Relaxed structures: P-62m Pt2Ge(10-10) on R-3m Bi2Te2S(0001)

2 cells of Pt2Ge(10-10) on 3 of Bi2Te2S(0001), with [1-213] along [10-10]; the film is strained by +4.0% and −4.8% in the plane and +1.4% along its normal. The learned potential PET-MAD placed the film on the substrate, for up to three pairs of terminations. DFT then relaxed up to 6 Å on each side of the interface, with the rest of the substrate held and the rest of the film rigid, and the same atoms of each slab alone.

The interface (18 Bi, 12 Ge, 24 Pt, 9 S and 18 Te atoms), relaxed in r2SCAN+rVV10:
81
Lattice="0 7.3771 0 -6.3888 -3.6886 0 0 0 53.76" pbc="T T F"
Te -6.383 -3.685 6.936
Te -4.253 0.003 6.936
Te -2.124 3.692 6.936
Bi -4.254 -2.454 8.707
Bi -6.384 1.235 8.707
Bi -2.124 1.235 8.707
S -6.384 -1.227 10.45
S -2.125 -1.227 10.45
S -4.254 2.462 10.45
Bi -4.259 0 12.174
Bi 0 0 12.174
Bi -2.13 3.689 12.174
Te -4.259 -2.459 13.951
Te -2.13 1.23 13.951
Te 0 4.918 13.951
Te -2.13 -1.23 17.131
Te -4.259 2.459 17.131
Te 0 2.459 17.131
Bi -4.259 0 18.908
Bi 0 0 18.908
Bi -2.13 3.689 18.908
S -4.259 -2.459 20.638
S -2.13 1.23 20.638
S 0 4.918 20.638
Bi -2.13 -1.23 22.368
Bi -4.259 2.459 22.368
Bi 0 2.459 22.368
Te -4.259 0 24.145
Te 0 0 24.145
Te -2.13 3.689 24.145
Te -4.259 -2.459 27.324
Te -2.13 1.23 27.324
Te 0 4.918 27.324
Bi -2.13 -1.23 29.101
Bi -4.259 2.459 29.101
Bi 0 2.459 29.101
S -4.23 -0.002 30.83
S -6.351 3.606 30.772
S -2.285 3.8 30.893
Bi -4.265 -2.329 32.514
Bi -1.864 1.286 32.575
Bi -0.019 4.757 32.622
Te -2.101 -1.166 34.242
Te -4.171 2.41 34.172
Te -6.373 -1.199 34.885
Pt -4.029 2.221 36.771
Pt -0.852 4.097 36.874
Ge -3.278 4.607 36.957
Ge -0.068 6.462 36.956
Pt -4.541 -0.675 37.176
Pt -1.299 1.194 37.16
Pt -1.988 6.092 38.637
Pt -5.185 4.241 38.669
Ge -3.247 0.842 38.78
Ge -0.056 2.686 38.857
Pt -5.699 1.44 39.095
Pt -2.548 3.262 39.099
Pt -4.33 -0.944 40.379
Pt -1.151 0.887 40.379
Ge -5.771 3.037 40.9
Ge -2.577 4.881 40.889
Pt -3.679 1.797 41.257
Pt -0.484 3.644 41.257
Pt -5.44 -2.528 42.524
Pt -2.246 -0.683 42.524
Ge -4.755 0.028 42.664
Ge -1.561 1.872 42.664
Pt -5.96 2.027 43.18
Pt -2.766 3.871 43.18
Pt -4.132 -1.146 44.635
Pt -0.938 0.698 44.635
Ge -4.816 3.731 44.765
Ge -1.621 5.575 44.765
Pt -3.607 1.626 45.19
Pt -0.413 3.471 45.19
Pt -6.114 2.279 46.407
Pt -2.919 4.123 46.407
Pt -5.601 -2.295 46.753
Pt -2.407 -0.45 46.753
Ge -4.874 0.135 46.835
Ge -1.68 1.979 46.835

The strained slab of P-62m Pt2Ge(10-10) alone (12 Ge and 24 Pt atoms), relaxed in r2SCAN+rVV10:
36
Lattice="0 7.3771 0 -6.3888 -3.6886 0 0 0 23.04" pbc="T T F"
Ge -3.254 4.607 6.519
Ge -0.06 6.451 6.519
Pt -4.007 2.214 6.58
Pt -0.813 4.058 6.58
Pt -4.51 -0.652 6.944
Pt -1.315 1.192 6.944
Pt -5.176 4.24 8.257
Pt -1.982 6.085 8.257
Ge -3.247 0.851 8.522
Ge -0.053 2.696 8.522
Pt -5.744 1.481 8.797
Pt -2.55 3.325 8.797
Pt -4.337 -0.948 10.047
Pt -1.142 0.896 10.047
Ge -5.714 3.102 10.565
Ge -2.519 4.946 10.565
Pt -3.674 1.812 10.923
Pt -0.479 3.656 10.923
Pt -5.449 -2.488 12.2
Pt -2.255 -0.644 12.2
Ge -4.764 0.068 12.339
Ge -1.57 1.912 12.339
Pt -5.969 2.066 12.856
Pt -2.775 3.911 12.856
Pt -4.141 -1.107 14.31
Pt -0.947 0.738 14.31
Ge -4.825 3.771 14.44
Ge -1.63 5.615 14.44
Pt -3.616 1.666 14.866
Pt -0.422 3.51 14.866
Pt -6.123 2.319 16.083
Pt -2.928 4.163 16.083
Pt -5.61 -2.255 16.428
Pt -2.416 -0.411 16.428
Ge -4.883 0.175 16.51
Ge -1.689 2.019 16.51
